Relaxed surfaces of Hf2ZrNi9 (R-3m)

Miller indices refer to the conventional cell with roughly a = 5.2 Å, c = 19.1 Å. A slab's termination, or an adsorbate's site, needn't be the most stable one. Unless it was free, the lattice is the bulk crystal's, which may come from another functional.

A (0001) slab (4 Hf, 18 Ni and 2 Zr atoms), relaxed in r2SCAN with the first 8 atoms held:
24
Lattice="5.2458 0 0 -2.6229 4.543 0 0 0 25.6406" pbc="T T F"
Ni 0 1.514 11.767
Zr 2.623 1.514 11.767
Ni -1.311 3.786 11.767
Ni 1.311 3.786 11.767
Ni -1.217 2.326 13.873
Ni 1.217 2.326 13.873
Ni 0 4.434 13.873
Hf 0 0 13.966
Ni 0 1.518 7.567
Hf 2.623 1.514 7.608
Ni -1.309 3.784 7.567
Ni 1.309 3.784 7.567
Hf 0 3.029 9.593
Ni 1.229 0.71 9.656
Ni 4.017 0.71 9.656
Ni 2.623 3.124 9.656
Hf 2.623 1.514 15.961
Ni 0 1.603 16.032
Ni -1.235 3.741 16.032
Ni 1.235 3.741 16.032
Zr 0 0 18.135
Ni 2.623 0.028 18.067
Ni 1.336 2.257 18.067
Ni 3.91 2.257 18.067

A (0001) slab (4 Hf, 18 Ni and 2 Zr atoms), relaxed in r2SCAN:
24
Lattice="5.2458 0 0 -2.6229 4.543 0 0 0 25.7707" pbc="T T F"
Hf 0 0 7.578
Ni 2.623 0.012 7.647
Ni 1.322 2.266 7.647
Ni 3.924 2.266 7.647
Ni 1.308 0.755 9.701
Ni 3.938 0.755 9.701
Zr 0 3.029 9.697
Ni 2.623 3.033 9.701
Ni 0 1.406 11.816
Ni -1.406 3.84 11.816
Ni 1.406 3.84 11.816
Hf 2.623 1.514 11.894
Hf 0 3.029 13.877
Ni 1.217 0.703 13.955
Ni 4.029 0.703 13.955
Ni 2.623 3.137 13.955
Ni 0 1.51 16.069
Zr 2.623 1.514 16.074
Ni -1.315 3.788 16.069
Ni 1.315 3.788 16.069
Ni -1.301 2.277 18.124
Ni 1.301 2.277 18.124
Ni 0 4.531 18.124
Hf 0 0 18.192

A (01-12) slab (6 Hf, 27 Ni and 3 Zr atoms), relaxed in r2SCAN with the first 12 atoms held:
36
Lattice="5.2458 0 0 0 7.0565 0 0 0 25.7479" pbc="T T F"
Ni 0 1.951 11.603
Hf 2.623 1.821 11.662
Ni 1.311 4.132 11.922
Ni 3.934 4.132 11.922
Ni 2.623 6.312 12.241
Hf 0 6.442 12.182
Ni 1.406 0.906 13.803
Ni 3.84 0.906 13.803
Zr 0 3.157 13.974
Ni 2.623 3.157 13.974
Ni 1.406 5.408 14.145
Ni 3.84 5.408 14.145
Hf 0 3.761 7.605
Ni 2.623 3.97 7.643
Ni 1.287 6.076 7.862
Ni 3.959 6.076 7.862
Hf 2.623 1.324 8.046
Ni 0 1.208 8.188
Ni 1.225 2.839 9.66
Ni 4.021 2.839 9.66
Ni 0 5.067 9.867
Zr 2.623 5.137 9.861
Ni 1.233 0.316 10.055
Ni 4.013 0.316 10.055
Ni 2.623 0.019 15.707
Hf 0 6.903 15.814
Ni 1.33 2.163 16.022
Ni 3.916 2.163 16.022
Ni 0 4.344 16.311
Hf 2.623 4.491 16.298
Ni 1.211 5.963 17.908
Ni 4.034 5.963 17.908
Ni 0 1.201 17.969
Zr 2.623 1.143 18.072
Ni 1.229 3.411 18.157
Ni 4.017 3.411 18.157

A (02-21) slab (10 Hf, 45 Ni and 5 Zr atoms), relaxed in r2SCAN:
60
Lattice="5.2458 0 0 -2.6229 12.8365 0 0 0 25.138" pbc="T T F"
Ni -1.395 8.842 7.597
Ni 1.395 8.842 7.597
Hf 0 2.597 7.677
Ni 2.623 2.464 7.823
Zr 0 6.647 8.043
Ni 1.323 0.32 8.106
Ni 3.923 0.32 8.106
Ni 2.623 6.694 8.161
Ni 2.623 10.968 8.281
Ni 1.436 4.511 8.606
Ni 3.81 4.511 8.606
Hf 0 10.848 8.556
Ni 1.37 2.186 9.812
Ni 3.876 2.186 9.812
Hf 2.623 8.724 9.802
Ni 0 8.585 9.89
Ni -1.293 6.43 10.314
Ni 1.293 6.43 10.314
Ni 0 12.82 10.327
Zr 2.623 12.775 10.25
Ni 2.623 4.249 10.743
Hf 0 4.177 10.774
Ni -1.189 10.639 10.891
Ni 1.189 10.639 10.891
Ni -1.209 8.339 12.008
Ni 1.209 8.339 12.008
Ni 0 1.896 12.132
Hf 2.623 2.003 12.098
Ni 0 6.15 12.569
Zr 2.623 6.15 12.569
Ni -1.311 12.569 12.569
Ni 1.311 12.569 12.569
Hf 2.623 10.298 13.04
Ni 0 10.404 13.006
Ni 1.209 3.961 13.13
Ni 4.037 3.961 13.13
Ni 1.189 1.662 14.247
Ni 4.057 1.662 14.247
Hf 0 8.124 14.364
Ni 2.623 8.052 14.395
Ni 1.293 5.871 14.824
Ni 3.953 5.871 14.824
Ni 2.623 12.318 14.811
Zr 0 12.362 14.888
Ni 0 3.716 15.248
Hf 2.623 3.576 15.336
Ni -1.37 10.114 15.326
Ni 1.37 10.114 15.326
Ni -1.436 7.79 16.532
Ni 1.436 7.79 16.532
Hf 0 1.452 16.582
Ni 2.623 1.333 16.857
Ni 2.623 5.607 16.977
Ni -1.323 11.981 17.032
Ni 1.323 11.981 17.032
Zr 0 5.653 17.095
Ni 2.623 9.837 17.315
Ni 1.395 3.458 17.542
Ni 3.851 3.458 17.542
Hf 0 9.703 17.461

A (10-11) slab (6 Hf, 27 Ni and 3 Zr atoms), relaxed in r2SCAN with the first 12 atoms held:
36
Lattice="5.2458 0 0 -2.6229 6.5509 0 0 0 27.3267" pbc="T T F"
Ni 1.311 0.525 11.92
Ni 3.934 0.525 11.92
Ni 1.217 2.912 12.853
Ni 4.029 2.912 12.853
Ni 0 5.177 13.037
Hf 2.623 5.112 13.165
Ni 0 1.05 14.13
Zr 2.623 1.05 14.13
Hf 0 3.539 15.095
Ni 2.623 3.475 15.223
Ni -1.406 5.74 15.407
Ni 1.406 5.74 15.407
Ni -1.278 6 7.651
Ni 1.278 6 7.651
Ni 1.397 1.809 8.446
Ni 3.848 1.809 8.446
Ni 2.623 4.031 8.409
Hf 0 4.026 8.766
Ni 0 6.517 9.727
Zr 2.623 6.461 9.706
Hf 2.623 2.497 10.587
Ni 0 2.412 10.796
Ni -1.198 4.667 11.019
Ni 1.198 4.667 11.019
Ni 1.285 1.586 16.349
Ni 3.961 1.586 16.349
Ni -1.401 3.943 17.286
Ni 1.401 3.943 17.286
Ni 2.623 6.211 17.474
Hf 0 6.188 17.552
Ni 2.623 2.11 18.515
Zr 0 2.116 18.654
Ni 0 4.629 19.496
Hf 2.623 4.553 19.462
Ni 1.41 0.19 19.711
Ni 3.836 0.19 19.711
